Relaxed surfaces of Ti3SSe3 (Cm)

Miller indices refer to the conventional cell with roughly a = 13.3 Å, b = 3.5 Å, c = 6.2 Å, beta = 117.5°. A slab's termination, or an adsorbate's site, needn't be the most stable one. Unless it was free, the lattice is the bulk crystal's, which may come from another functional.

A (20-1) slab (4 S, 12 Se and 12 Ti atoms), relaxed in r2SCAN+rVV10 with the first 12 atoms held:
28
Lattice="7.0304 0 0 1.7192 6.8897 0 0 0 23.4012" pbc="T T F"
Ti 3.516 2.761 10.179
Ti 7.032 2.761 10.179
Se 1.757 4.592 10.181
Se 5.272 4.592 10.181
S 1.759 0.98 10.564
S 5.274 0.98 10.564
Se 3.486 2.932 12.837
Se 7.001 2.932 12.837
Ti 1.727 1.02 13.187
Ti 5.242 1.02 13.187
Se 1.683 6.079 13.19
Se 5.198 6.079 13.19
Se 3.488 5.911 7.248
Se 7.004 5.911 7.248
Se 3.495 2.272 7.625
Se 7.01 2.272 7.625
Ti 1.738 4.089 7.831
Ti 5.253 4.089 7.831
Ti 3.519 0.031 8.976
Ti 7.034 0.031 8.976
Ti 1.72 3.855 14.583
Ti 5.235 3.855 14.583
Ti 1.704 6.59 15.557
Ti 5.219 6.59 15.557
Se 1.738 1.527 15.763
Se 5.253 1.527 15.763
S 3.467 4.895 16.029
S 6.982 4.895 16.029

A (311) slab (10 S, 30 Se and 30 Ti atoms), relaxed in r2SCAN+rVV10 with the first 20 atoms held:
70
Lattice="11.1365 0 0 1.8767 10.9828 0 0 0 24.2374" pbc="T T F"
Se 4.994 4.413 10.368
Se 11.5 9.904 10.368
Se 4.132 1.452 11.696
Se 10.639 6.944 11.696
Se 1.701 4.114 11.794
Se 8.208 9.606 11.794
Ti 1.62 1.463 12.049
Ti 8.126 6.955 12.049
Ti 8.3 0.336 12.07
Ti 3.67 5.828 12.07
Ti 10.273 4.479 12.194
Ti 5.643 9.971 12.194
S 10.274 1.86 12.346
S 5.644 7.351 12.346
Se 7.756 4.496 12.541
Se 3.126 9.988 12.541
Se 6.894 1.536 13.869
Se 2.264 7.027 13.869
Se 4.463 4.197 13.967
Se 10.969 9.689 13.967
Se 9.62 1.248 7.23
Se 4.99 6.74 7.23
Se 7.294 4.067 7.277
Se 2.664 9.558 7.277
Ti 2.805 0.213 7.935
S 4.716 1.739 7.902
Se 2.26 4.532 7.947
Ti 9.312 5.704 7.935
S 11.223 7.231 7.902
Se 8.767 10.024 7.947
Ti 7.253 1.558 7.972
Ti 4.774 4.36 7.984
Ti 2.623 7.049 7.972
Ti 11.281 9.852 7.984
Se 1.287 1.348 9.538
Se 7.794 6.84 9.538
Se 10.093 4.016 9.597
Se 5.463 9.508 9.597
Ti 5.514 0.249 9.842
Ti 9.856 1.42 9.78
Ti 12.02 5.74 9.842
Ti 5.226 6.911 9.78
Ti 7.49 4.279 9.919
Ti 2.86 9.77 9.919
S 7.42 1.813 10.304
S 2.79 7.304 10.304
Ti 4.416 1.545 14.274
Ti 10.923 7.037 14.274
Ti 11.059 0.403 14.368
Ti 1.873 4.594 14.445
Ti 6.429 5.894 14.368
Ti 8.38 10.085 14.445
S 1.874 1.99 14.481
S 8.381 7.482 14.481
Se 10.503 4.552 14.755
Se 5.873 10.043 14.755
Ti 2.622 0.552 16.225
Ti 9.128 6.043 16.225
Se 9.578 1.463 16.303
Ti 7.025 1.57 16.266
Se 4.948 6.954 16.303
Ti 2.395 7.062 16.266
Ti 4.632 4.472 16.356
Ti 11.139 9.963 16.356
Se 7.224 4.31 16.459
Se 2.594 9.802 16.459
S 4.605 1.979 16.77
S 11.112 7.471 16.77
Se 2.22 4.664 17.015
Se 8.727 10.155 17.015

A (11-1) slab (8 S, 24 Se and 24 Ti atoms), relaxed in r2SCAN+rVV10 with the first 20 atoms held:
56
Lattice="7.1009 0 0 -0.4759 12.2049 0 0 0 26.0391" pbc="T T F"
Ti 0.593 4.502 11.421
Ti 3.906 10.604 11.421
Ti 5.036 3.198 11.525
Ti 1.248 9.301 11.525
Ti 2.259 1.68 11.555
Ti 5.571 7.782 11.555
Se 4.539 0.821 12.521
Se 0.751 6.924 12.521
Se 2.795 3.953 12.555
Se 6.107 10.056 12.555
Se 0.907 0.745 13.484
S 6.391 3.914 13.511
Se 4.22 6.848 13.484
S 2.603 10.016 13.511
Ti 1.444 3.01 14.488
Ti 4.757 9.112 14.488
Ti 3.11 0.188 14.622
Ti 5.887 1.706 14.592
Ti 6.422 6.29 14.622
Ti 2.099 7.809 14.592
Se 6.328 3.871 7.307
Se 2.539 9.973 7.307
S 1.375 0.797 7.444
S 4.687 6.899 7.444
Ti 1.253 2.987 8.597
Ti 4.338 4.814 8.552
Ti 6.642 6.029 8.596
Ti 4.565 9.09 8.597
Ti 0.55 10.916 8.552
Ti 2.854 12.132 8.596
Se 1.889 5.376 9.311
Se 5.202 11.479 9.311
Se 3.699 2.394 9.364
Se -0.089 8.496 9.364
Se 0.007 2.167 10.501
Se 3.32 8.269 10.501
S 5.471 5.417 10.564
S 1.683 11.52 10.564
Se 3.698 2.552 15.538
Se 1.675 5.419 15.464
Se -0.091 8.654 15.538
Se 4.988 11.521 15.464
S 0.119 2.399 16.631
S 3.431 8.502 16.631
Se 5.139 5.43 16.762
Se 1.351 11.532 16.762
Ti 2.429 1.744 17.408
Ti 5.741 7.847 17.408
Ti 0.392 4.776 17.468
Ti 3.704 10.879 17.468
Ti 6.568 0.157 17.552
Ti 2.78 6.26 17.552
Se 4.415 0.862 18.745
Se 0.627 6.964 18.745
Se 2.372 3.945 18.765
Se 5.684 10.048 18.765

A (110) slab (4 S, 12 Se and 12 Ti atoms, net moment 0.7 μB), relaxed in r2SCAN+rVV10 with the first 12 atoms held:
28
Lattice="6.2681 0 0 -2.9404 6.273 0 0 0 27.3316" pbc="T T F"
Ti 3.065 1.453 11.156
Se 1.16 3.071 11.574
Ti 3.402 4.282 11.964
Se -0.756 5.7 12.404
Ti 0.274 1.048 12.831
S 4.265 2.29 13.222
Se 2.374 5.39 14.11
Ti 3.069 0.487 14.536
Se 1.164 2.106 14.954
Ti 3.407 3.317 15.344
Se -0.752 4.735 15.784
Ti 0.278 0.082 16.21
Se 5.393 0.957 7.225
Se 1.602 3.585 7.604
Ti 3.406 2.03 8.218
Ti 3.195 5.233 8.689
Se 2.147 0.172 9.073
Ti 0.341 2.001 9.347
S 4.387 3.293 9.894
Se 5.314 0.111 10.75
S 4.281 1.31 16.553
Se 2.265 4.365 17.448
Ti 0.126 5.831 17.954
Se 1.249 1.343 18.314
Ti 3.63 2.388 18.601
Ti 3.311 5.738 19.147
Se -1.117 4.167 19.661
S 4.293 0.49 19.954

A (31-2) slab (6 S, 18 Se and 18 Ti atoms), relaxed in r2SCAN+rVV10 with the first 16 atoms held:
42
Lattice="7.1009 0 0 2.4615 8.1905 0 0 0 28.7504" pbc="T T F"
Se 6.306 2.712 11.92
Se 8.194 6.034 12.26
Ti 1.408 1.768 12.766
S 4.689 5.639 13.131
Se 3.688 0.611 13.34
Ti 4.185 3.188 13.307
Ti 6.843 4.435 13.699
Se 0.056 0.18 14.205
Se 1.944 3.502 14.545
Ti 4.72 7.427 15.052
S 5.54 3.107 15.416
Ti 5.036 0.656 15.592
Se 7.001 6.269 15.625
Ti 0.593 1.903 15.984
Se 3.369 5.838 16.49
Se 2.795 0.97 16.83
Se 4.777 7.895 7.383
Se 1.898 5.77 8.611
Ti 6.694 6.862 8.591
S 7.672 2.395 8.672
Ti 0.198 0.07 8.846
Ti 2.534 1.201 9.425
Se 5.402 5.091 9.645
Se 4.938 0.547 9.956
Ti 7.669 4.268 10.427
Ti 3.266 5.689 10.965
S 3.745 8.105 10.985
Se 2.852 3.152 11.055
Ti 6.001 6.962 11.356
Ti 5.552 4.898 17.398
S 6.391 0.58 17.71
Se 7.932 3.796 17.777
Ti 8.391 6.346 17.896
Ti 3.9 7.583 18.344
Se 4.187 3.109 18.817
Se 6.17 6.785 19.105
Ti 6.588 2.445 19.366
Ti 1.864 3.705 20.041
S 2.661 6.061 20.007
Ti 4.848 5.023 20.145
Se 1.497 1.235 20.312
Se 6.765 4.018 21.386

A (112) slab (6 S, 18 Se and 18 Ti atoms, net moment 0.4 μB), relaxed in r2SCAN+rVV10 with the first 16 atoms held:
42
Lattice="6.9279 0 0 0.9081 9.3693 0 0 0 26.6557" pbc="T T F"
S 1.52 4.223 11.116
Se 4.839 3.308 11.445
Ti 3.612 5.568 11.952
Ti 7.155 2.455 12.339
Se 2.156 7.624 12.28
Se 5.89 6.597 12.409
Ti 4.43 8.645 12.74
S 2.397 1.503 13.163
Se 5.715 0.588 13.492
Ti 4.488 2.848 14
Se 3.032 4.905 14.328
Ti 2.011 9.105 14.387
Se 6.766 3.877 14.456
Ti 5.306 5.925 14.787
S 4.181 8.153 15.211
Se 7.499 7.238 15.54
Se 3.174 8.883 7.299
Se 6.707 3.64 7.941
Ti 1.307 1.673 8.126
Se 3.387 2.823 8.292
Ti 5.298 7.869 8.411
Ti 1.815 4.708 8.864
S 7.52 6.926 8.928
Se 3.971 6.001 9.339
Ti 2.71 8.271 9.822
Ti 6.291 5.156 10.201
Se 0.356 0.933 10.255
Se 4.999 9.323 10.38
Ti 2.647 2.033 10.653
Ti 5.356 0.11 16.073
Se 3.912 2.179 16.363
Se 0.749 1.196 16.468
Ti 2.839 6.388 16.566
Ti 6.225 3.209 16.9
S 5.066 5.468 17.298
Se 1.484 4.541 17.92
Ti 7.089 6.803 17.89
Ti 3.868 3.694 18.327
Se 5.509 8.667 18.431
Ti 6.678 0.49 18.581
Se 2.195 7.898 18.818
S 5.789 2.585 19.275

A (510) slab (6 S, 18 Se and 18 Ti atoms, net moment 1.5 μB), relaxed in r2SCAN+rVV10 with the first 16 atoms held:
42
Lattice="6.2681 0 0 -2.9488 10.6304 0 0 0 26.3488" pbc="T T F"
Se 1.155 1.224 11.021
Se -0.765 5.62 11.339
Ti 0.116 7.977 11.663
S 1.312 10.204 11.796
Ti 3.398 1.911 12.092
Se 2.365 4.296 12.458
Ti 3.593 6.599 12.698
Se -1.789 8.96 13.015
Se 5.508 2.725 13.333
Ti 0.12 5.082 13.658
S 1.316 7.31 13.79
Ti 0.454 9.646 14.087
Se 2.37 1.401 14.453
Ti 3.597 3.705 14.693
Se 4.483 6.065 15.01
Se 2.563 10.461 15.328
Se 2.212 1.004 7.208
S 3.93 5.409 7.708
Ti 2.995 3.207 7.989
Ti 3.446 7.66 8.334
Se 2.437 10.1 8.351
Ti 0.388 1.697 8.788
Se 1.025 4.124 8.968
Se -0.707 8.552 9.303
Ti 3.132 0.326 9.572
S 4.339 2.53 9.814
Ti 3.353 4.872 10.075
Se 2.325 7.208 10.505
Ti 3.579 9.491 10.688
Ti 0.078 2.183 15.666
S 1.343 4.401 15.727
Ti 0.49 6.702 16.182
Se -0.625 9.105 16.478
Ti 3.589 0.769 16.783
Se 4.424 3.176 17.095
Se 2.749 7.596 17.358
Ti 3.323 10.067 17.557
S 1.268 1.544 17.813
Ti 0.449 3.877 17.875
Ti 0.803 8.457 18.381
Se -0.172 6.169 18.703
Se 4.466 0.049 19.18

A (312) slab (8 S, 24 Se and 24 Ti atoms, net moment 1 μB), relaxed in r2SCAN+rVV10 with the first 21 atoms held:
56
Lattice="8.5523 0 0 2.211 9.1614 0 0 0 28.0352" pbc="T T F"
Ti 2.161 1.406 11.693
Se 8.908 3.18 11.832
Se 6.174 8.62 11.937
Ti 8.784 8.635 12.204
S 2.725 8.795 12.438
Se 6.26 5.073 12.655
Ti 4.446 6.846 12.791
Ti 4.341 3.581 13.389
Se 2.535 5.354 13.528
Se 6.143 1.633 13.633
Ti 8.753 1.648 13.901
S 2.694 1.808 14.135
Se 8.44 7.247 14.351
Ti 6.626 9.021 14.487
Ti 6.521 5.755 15.085
Se 4.715 7.528 15.224
Se 8.322 3.807 15.329
Ti 2.381 3.822 15.597
S 4.874 3.982 15.831
Se 8.409 0.26 16.048
Ti 6.595 2.034 16.184
S 5.225 2.184 7.245
Se 10.158 7.904 7.488
Ti 6.062 0.251 8.058
Se 6.645 7.678 8.236
Se 1.907 4.236 8.315
Ti 8.744 6.105 8.624
Ti 4.558 3.972 8.762
S 6.989 4.461 9.105
Se 1.797 0.822 9.212
Ti 8.744 2.731 9.479
Ti 2.23 8.385 9.986
Se 4.011 6.385 10.146
Se 6.786 1.085 10.213
Ti 6.605 6.481 10.528
Ti 2.176 4.697 10.91
S 9.09 6.596 10.88
Se 4.05 2.918 10.976
Se 4.599 0.486 16.933
Se 2.035 6.044 16.852
Ti 8.78 7.949 16.956
Ti 4.626 6.039 17.303
S 7.115 6.132 17.538
Se 2.016 2.372 17.737
Ti 8.958 4.367 17.942
Ti 8.487 0.695 18.405
Se 7.127 2.844 18.683
Se 4.026 8.171 18.869
Ti 6.529 8.037 18.951
Ti 5.62 1.083 19.1
Ti 2.236 6.446 19.279
S 9.079 8.25 19.434
Se 4.405 4.958 19.646
Ti 2.729 3.29 19.865
Se 9.402 4.741 20.517
Se 3.83 1.184 20.757
